Relaxed structures from a DFT study of N on Se's site beside N on Se's site in the same plane in free-standing monolayer 2H-WSe2

They can include metastable forms and reference structures, such as a clean host or a free molecule. Learned potentials proposed many of the starting structures, and made any amorphous part.

A slab (N2Se70W36, charge -2), relaxed in r2SCAN+rVV10:
108
Lattice="19.7951 0 0 -9.8975 17.143 0 0 0 19" pbc="T T F"
Se -0.006 1.904 7.63
Se -1.653 4.757 7.629
Se 3.298 1.919 7.943
Se 16.51 1.912 7.903
Se 1.655 4.765 7.918
Se 0.013 7.611 7.943
Se 6.598 1.909 8.017
Se 9.9 1.908 8.034
Se 13.203 1.907 7.993
Se 4.953 4.771 8.006
Se 8.249 4.764 8.044
Se 11.547 4.762 8.024
Se 14.844 4.78 7.955
Se -3.308 7.602 7.961
Se 3.31 7.617 8.006
Se 6.599 7.619 8.047
Se 9.892 7.617 8.048
Se 13.183 7.624 8.012
Se -4.95 10.474 8.012
Se -1.647 10.478 7.993
Se 1.654 10.473 8.016
Se 4.951 10.475 8.044
Se 8.244 10.472 8.049
Se 11.545 10.474 8.037
Se -6.601 13.333 8.012
Se -3.298 13.334 8.021
Se 0.005 13.334 8.027
Se 3.305 13.333 8.035
Se 6.599 13.332 8.024
Se 9.895 13.318 8.012
Se -8.268 16.191 7.962
Se -4.947 16.191 7.993
Se -1.646 16.193 8.027
Se 1.654 16.193 8.027
Se 4.955 16.194 7.993
Se 8.264 16.178 7.956
W -1.535 2.924 9.43
W -0.021 0.185 9.539
W 1.49 2.786 9.509
W -3.15 5.604 9.537
W -0.142 5.611 9.51
W 3.277 0.021 9.618
W 16.531 0.035 9.61
W 14.895 2.869 9.609
W 3.277 5.701 9.646
W -1.642 8.541 9.618
W 6.584 0.002 9.676
W 9.902 0.002 9.692
W 13.221 0.013 9.67
W 4.922 2.867 9.654
W 8.241 2.853 9.697
W 11.572 2.857 9.683
W 6.584 5.707 9.7
W 9.907 5.708 9.706
W 13.216 5.719 9.663
W 1.646 8.543 9.653
W 4.936 8.562 9.7
W 8.245 8.569 9.715
W 11.553 8.569 9.699
W 14.85 8.553 9.657
W -6.591 11.432 9.687
W -3.294 11.415 9.673
W -0.004 11.415 9.676
W 3.293 11.424 9.697
W 6.598 11.439 9.706
W 9.899 11.434 9.699
W -4.958 14.296 9.673
W -1.65 14.285 9.687
W 1.654 14.288 9.692
W 4.962 14.307 9.683
W 8.263 14.298 9.664
W 11.532 14.296 9.658
N -0.056 1.965 10.465
N -1.626 4.684 10.465
Se 16.676 2.008 11.229
Se 1.489 4.669 11.22
Se 3.162 1.941 11.254
Se 6.555 1.908 11.339
Se 13.274 1.929 11.318
Se 4.893 4.747 11.335
Se 14.974 4.761 11.265
Se -3.25 7.5 11.26
Se -0.036 7.482 11.254
Se 3.259 7.578 11.335
Se 13.227 7.605 11.34
Se -4.932 10.449 11.338
Se -1.649 10.42 11.319
Se 1.631 10.437 11.34
Se -3.309 13.328 11.338
Se -0.001 13.321 11.347
Se -6.613 13.36 11.338
Se 9.901 13.365 11.341
Se -4.997 16.218 11.319
Se -1.661 16.195 11.347
Se 1.674 16.204 11.346
Se 5.009 16.245 11.319
Se -8.326 16.291 11.26
Se 8.312 16.299 11.266
Se 9.913 1.909 11.352
Se 8.242 4.755 11.364
Se 11.591 4.757 11.351
Se 6.583 7.609 11.37
Se 9.907 7.614 11.371
Se 4.94 10.474 11.364
Se 8.249 10.486 11.37
Se 11.558 10.482 11.359
Se 3.311 13.344 11.351
Se 6.617 13.373 11.351

A slab (N2Se70W36, charge -2), relaxed in HSE06:
108
Lattice="19.7233 0 0 -9.8616 17.0809 0 0 0 19" pbc="T T F"
Se -0.007 1.898 7.639
Se -1.647 4.738 7.639
Se 3.284 1.911 7.944
Se 16.449 1.905 7.905
Se 1.646 4.746 7.92
Se 0.011 7.582 7.944
Se 6.573 1.903 8.015
Se 9.864 1.902 8.032
Se 13.154 1.9 7.992
Se 8.219 4.747 8.041
Se 11.505 4.746 8.023
Se 4.934 4.755 8.003
Se 14.79 4.763 7.955
Se -3.295 7.572 7.962
Se 3.298 7.589 8.003
Se 6.575 7.592 8.044
Se 9.856 7.589 8.045
Se 13.134 7.597 8.01
Se -4.933 10.435 8.011
Se -1.642 10.439 7.992
Se 1.648 10.435 8.015
Se 4.933 10.438 8.041
Se 8.214 10.434 8.046
Se 11.503 10.436 8.035
Se -6.579 13.285 8.011
Se -3.287 13.285 8.02
Se 0.004 13.286 8.025
Se 3.292 13.285 8.032
Se 6.576 13.284 8.023
Se 9.859 13.269 8.01
Se -8.24 16.134 7.963
Se -4.93 16.132 7.992
Se -1.641 16.135 8.025
Se 1.647 16.134 8.026
Se 4.936 16.135 7.992
Se 8.233 16.12 7.955
W -1.531 2.911 9.431
W -0.023 0.18 9.537
W 1.486 2.775 9.51
W -3.142 5.584 9.537
W -0.141 5.593 9.51
W 3.266 0.02 9.615
W 16.47 0.033 9.606
W 4.904 2.858 9.648
W 14.838 2.86 9.606
W 3.267 5.682 9.641
W -1.637 8.512 9.615
W 1.641 8.511 9.648
W 6.56 0.002 9.671
W 9.865 0.002 9.687
W 13.172 0.013 9.665
W 8.211 2.844 9.691
W 11.529 2.847 9.678
W 6.561 5.687 9.693
W 9.87 5.688 9.7
W 13.167 5.701 9.659
W 4.919 8.532 9.693
W 8.215 8.538 9.708
W 11.509 8.538 9.694
W 14.793 8.521 9.653
W -6.568 11.391 9.682
W -3.283 11.374 9.668
W -0.005 11.373 9.671
W 3.281 11.383 9.69
W 6.573 11.397 9.7
W 9.862 11.391 9.694
W -4.941 14.244 9.668
W -1.644 14.234 9.681
W 1.648 14.236 9.687
W 8.234 14.246 9.659
W 11.488 14.244 9.653
W 4.943 14.255 9.678
N -0.055 1.957 10.461
N -1.62 4.668 10.461
Se 3.153 1.933 11.248
Se 16.61 1.998 11.223
Se 1.488 4.655 11.214
Se -0.036 7.458 11.248
Se 6.531 1.902 11.33
Se 9.876 1.902 11.342
Se 13.224 1.922 11.31
Se 4.877 4.731 11.326
Se 11.548 4.741 11.341
Se 14.916 4.745 11.26
Se -3.24 7.474 11.253
Se 3.249 7.552 11.326
Se 13.176 7.578 11.333
Se -4.915 10.411 11.329
Se -1.644 10.384 11.312
Se 1.625 10.398 11.33
Se 11.515 10.444 11.35
Se -6.59 13.312 11.329
Se -3.298 13.279 11.329
Se -0.002 13.272 11.338
Se 3.298 13.295 11.342
Se 6.593 13.323 11.341
Se 9.864 13.315 11.333
Se -1.656 16.136 11.338
Se 1.667 16.145 11.337
Se -8.296 16.231 11.253
Se -4.978 16.159 11.312
Se 4.99 16.185 11.31
Se 8.28 16.238 11.26
Se 8.211 4.738 11.354
Se 6.559 7.582 11.359
Se 9.87 7.587 11.361
Se 4.922 10.436 11.354
Se 8.218 10.447 11.361

A slab (N2Se70W36), relaxed in rev-vdW-DF2:
108
Lattice="19.8263 0 0 -9.9132 17.1701 0 0 0 19" pbc="T T F"
Se 0.016 1.896 7.624
Se -1.654 4.789 7.623
Se 3.33 1.909 7.906
Se 16.528 1.911 7.944
Se 1.659 4.774 7.884
Se -3.311 7.635 7.94
Se 0.014 7.654 7.905
Se -8.26 16.208 7.94
Se 6.619 1.911 7.986
Se 9.912 1.912 8.008
Se 13.204 1.899 7.98
Se 4.959 4.775 7.984
Se 8.261 4.774 8.015
Se 11.565 4.769 8.008
Se 14.871 4.765 7.952
Se 3.311 7.631 7.984
Se 6.609 7.631 8.016
Se 9.909 7.629 8.019
Se 13.21 7.628 7.987
Se -4.959 10.497 7.981
Se -1.648 10.512 7.959
Se 1.66 10.501 7.985
Se 4.96 10.491 8.015
Se 8.257 10.49 8.019
Se 11.561 10.49 8.008
Se 9.907 13.349 7.986
Se -6.606 13.35 7.982
Se -3.3 13.357 7.988
Se 0.006 13.36 7.995
Se 3.308 13.352 8.009
Se 6.608 13.355 8.008
Se -4.939 16.211 7.959
Se -1.645 16.219 7.996
Se 1.65 16.215 8.004
Se 4.942 16.209 7.98
Se 8.258 16.22 7.954
W 0.001 0.161 9.541
W 1.542 2.804 9.49
W -1.51 2.946 9.489
W -3.166 5.643 9.54
W -0.105 5.659 9.49
W 3.303 0.017 9.604
W 16.526 0.016 9.63
W 4.936 2.859 9.64
W 14.887 2.859 9.63
W 3.257 5.696 9.632
W -4.952 8.576 9.646
W -1.638 8.575 9.604
W 1.639 8.568 9.64
W 11.559 14.316 9.646
W 6.601 0.002 9.664
W 9.913 0.003 9.685
W 13.226 0.005 9.674
W 8.254 2.861 9.687
W 11.577 2.859 9.683
W 6.594 5.719 9.688
W 9.918 5.72 9.697
W 13.25 5.719 9.663
W 4.946 8.575 9.688
W 8.258 8.583 9.702
W 11.573 8.58 9.687
W -3.3 11.439 9.659
W -0.002 11.44 9.663
W 3.3 11.44 9.687
W -6.602 11.45 9.674
W 6.608 11.452 9.697
W 9.913 11.456 9.687
W -4.961 14.317 9.659
W -1.651 14.309 9.674
W 1.654 14.308 9.685
W 4.961 14.32 9.683
W 8.273 14.338 9.663
N -0.047 1.963 10.419
N -1.627 4.703 10.418
Se 16.657 1.985 11.229
Se 1.486 4.675 11.233
Se 3.189 1.933 11.259
Se 6.571 1.908 11.346
Se 13.255 1.917 11.348
Se 4.898 4.75 11.333
Se 14.99 4.762 11.289
Se -3.252 7.545 11.259
Se -0.036 7.52 11.258
Se 3.259 7.59 11.333
Se 13.251 7.621 11.348
Se -4.941 10.475 11.343
Se -1.651 10.454 11.326
Se 1.633 10.46 11.346
Se -6.615 13.377 11.343
Se -3.312 13.35 11.342
Se 9.92 13.388 11.349
Se -4.99 16.237 11.327
Se 4.982 16.244 11.349
Se -8.309 16.304 11.259
Se 8.313 16.324 11.288
Se 9.915 1.911 11.366
Se 8.251 4.766 11.371
Se 11.601 4.769 11.36
Se 6.593 7.622 11.375
Se 9.922 7.63 11.377
Se 4.948 10.486 11.372
Se 8.264 10.501 11.376
Se 11.576 10.499 11.361
Se -0.005 13.343 11.355
Se 3.308 13.355 11.365
Se 6.626 13.385 11.36
Se -1.665 16.218 11.355
Se 1.66 16.221 11.361

A slab (N2Se70W36, charge -1, net moment 1 μB), relaxed in rev-vdW-DF2:
108
Lattice="19.8263 0 0 -9.9132 17.1701 0 0 0 19" pbc="T T F"
Se 0.006 1.901 7.621
Se -1.655 4.778 7.62
Se 3.318 1.914 7.913
Se 16.534 1.915 7.917
Se 1.658 4.773 7.89
Se 14.868 4.775 7.943
Se -3.312 7.626 7.939
Se 0.012 7.641 7.913
Se -8.27 16.212 7.94
Se 8.266 16.212 7.944
Se 6.614 1.911 7.991
Se 9.914 1.912 8.012
Se 13.214 1.904 7.977
Se 4.959 4.776 7.985
Se 8.261 4.772 8.02
Se 11.565 4.769 8.007
Se 3.312 7.63 7.985
Se 6.609 7.631 8.022
Se 9.908 7.629 8.024
Se 13.207 7.632 7.99
Se -4.959 10.494 7.987
Se -1.65 10.504 7.966
Se 1.658 10.496 7.991
Se 4.959 10.491 8.02
Se 8.256 10.489 8.024
Se 11.562 10.491 8.013
Se 9.909 13.345 7.99
Se -6.609 13.352 7.987
Se -3.302 13.356 7.995
Se 0.005 13.358 8.001
Se 3.308 13.353 8.012
Se 6.608 13.354 8.007
Se -4.946 16.213 7.966
Se -1.646 16.219 8.001
Se 1.653 16.217 8.006
Se 4.952 16.215 7.977
W -0.011 0.167 9.537
W 1.522 2.799 9.497
W -1.522 2.938 9.463
W -3.165 5.631 9.536
W -0.119 5.643 9.496
W 3.293 0.018 9.608
W 16.541 0.024 9.619
W 4.932 2.863 9.645
W 14.901 2.867 9.618
W 3.266 5.701 9.637
W -1.642 8.566 9.608
W 1.641 8.563 9.645
W 6.598 0.002 9.668
W 9.915 0.002 9.687
W 13.234 0.009 9.67
W 8.254 2.859 9.69
W 11.584 2.86 9.682
W 6.593 5.717 9.692
W 9.92 5.719 9.7
W 13.243 5.723 9.661
W 4.944 8.575 9.692
W 8.258 8.583 9.707
W 11.572 8.581 9.692
W 14.875 8.571 9.65
W -3.3 11.437 9.664
W -0.003 11.437 9.668
W 3.299 11.441 9.69
W -6.602 11.45 9.679
W 6.607 11.455 9.7
W 9.913 11.454 9.692
W -4.963 14.318 9.664
W -1.652 14.308 9.679
W 1.655 14.309 9.687
W 4.965 14.326 9.682
W 8.274 14.33 9.661
W 11.555 14.319 9.65
N -0.052 1.965 10.443
N -1.629 4.697 10.442
Se 16.677 1.997 11.237
Se 1.488 4.675 11.232
Se 3.178 1.937 11.262
Se 6.568 1.909 11.349
Se 13.275 1.924 11.34
Se 4.898 4.751 11.339
Se 14.993 4.766 11.284
Se -3.253 7.529 11.265
Se -0.037 7.508 11.262
Se 3.259 7.589 11.339
Se -1.652 10.446 11.328
Se -4.94 10.47 11.347
Se 1.633 10.457 11.349
Se -3.313 13.35 11.346
Se -6.62 13.379 11.347
Se -4.997 16.24 11.329
Se -8.324 16.311 11.266
Se 4.999 16.258 11.341
Se 8.319 16.324 11.284
Se 9.922 1.912 11.365
Se 8.252 4.764 11.373
Se 11.605 4.767 11.362
Se 6.591 7.621 11.379
Se 9.922 7.628 11.38
Se 13.25 7.618 11.35
Se 4.947 10.488 11.374
Se 8.263 10.502 11.38
Se 11.576 10.499 11.366
Se -0.003 13.343 11.357
Se 3.312 13.36 11.365
Se 6.627 13.39 11.362
Se 9.918 13.388 11.351
Se -1.664 16.219 11.357
Se 1.668 16.225 11.36

A slab (N2Se70W36, charge -2), relaxed in rev-vdW-DF2:
108
Lattice="19.8263 0 0 -9.9132 17.1701 0 0 0 19" pbc="T T F"
Se -0.005 1.907 7.617
Se -1.656 4.766 7.617
Se 3.304 1.921 7.926
Se 16.535 1.915 7.889
Se 1.658 4.773 7.902
Se 14.866 4.787 7.939
Se -3.314 7.615 7.944
Se 0.012 7.625 7.926
Se -8.281 16.216 7.945
Se 8.275 16.204 7.94
Se 6.609 1.912 7.998
Se 9.915 1.911 8.016
Se 13.222 1.909 7.975
Se 4.959 4.778 7.988
Se 8.26 4.771 8.025
Se 11.564 4.769 8.006
Se 3.313 7.629 7.988
Se 6.608 7.631 8.028
Se 9.907 7.629 8.029
Se 13.204 7.635 7.994
Se -4.958 10.491 7.993
Se -1.651 10.495 7.975
Se 1.656 10.491 7.997
Se 4.958 10.492 8.025
Se 8.256 10.489 8.029
Se 11.563 10.491 8.018
Se 9.91 13.34 7.994
Se -6.611 13.354 7.993
Se -3.304 13.355 8.002
Se 0.004 13.356 8.007
Se 3.309 13.355 8.016
Se 6.608 13.354 8.005
Se -4.955 16.216 7.975
Se -1.649 16.219 8.007
Se 1.656 16.218 8.008
Se 4.961 16.22 7.975
W -1.539 2.928 9.435
W -0.021 0.182 9.541
W 1.497 2.792 9.51
W -3.159 5.616 9.539
W -0.138 5.624 9.511
W 3.283 0.02 9.617
W 16.554 0.034 9.61
W 14.915 2.872 9.609
W 3.281 5.71 9.647
W -1.646 8.557 9.616
W 6.595 0.002 9.674
W 9.917 0.002 9.69
W 13.24 0.012 9.668
W 4.931 2.87 9.652
W 8.253 2.857 9.694
W 11.589 2.861 9.681
W 6.593 5.716 9.697
W 9.922 5.716 9.703
W 13.235 5.727 9.662
W 1.647 8.559 9.652
W 4.943 8.576 9.697
W 8.257 8.582 9.712
W 11.57 8.582 9.696
W 14.873 8.569 9.656
W -3.3 11.435 9.671
W -0.005 11.434 9.674
W 3.297 11.442 9.694
W -6.601 11.451 9.685
W 6.607 11.458 9.703
W 9.914 11.452 9.696
W -4.965 14.318 9.671
W -1.653 14.308 9.684
W 1.655 14.311 9.69
W 4.968 14.33 9.681
W 8.273 14.32 9.662
W 11.552 14.318 9.656
N -0.055 1.967 10.469
N -1.63 4.694 10.469
Se 16.699 2.01 11.246
Se 1.494 4.679 11.236
Se 3.17 1.943 11.27
Se 13.293 1.931 11.334
Se 4.901 4.754 11.35
Se 14.993 4.769 11.281
Se -3.257 7.515 11.275
Se -0.036 7.498 11.27
Se 3.263 7.591 11.349
Se -1.653 10.439 11.333
Se -5.004 16.243 11.334
Se -8.338 16.315 11.275
Se 5.015 16.27 11.334
Se 8.323 16.322 11.281
Se 6.566 1.91 11.354
Se 9.927 1.912 11.365
Se 8.254 4.762 11.377
Se 11.607 4.765 11.365
Se 6.592 7.621 11.383
Se 9.922 7.626 11.383
Se 13.247 7.617 11.354
Se -4.941 10.467 11.353
Se 1.633 10.455 11.354
Se 4.947 10.49 11.377
Se 8.261 10.502 11.383
Se 11.575 10.498 11.372
Se -3.314 13.349 11.351
Se -0.002 13.342 11.36
Se -6.623 13.381 11.353
Se 3.315 13.365 11.365
Se 6.626 13.393 11.365
Se 9.916 13.386 11.355
Se -1.664 16.22 11.36
Se 1.675 16.23 11.36
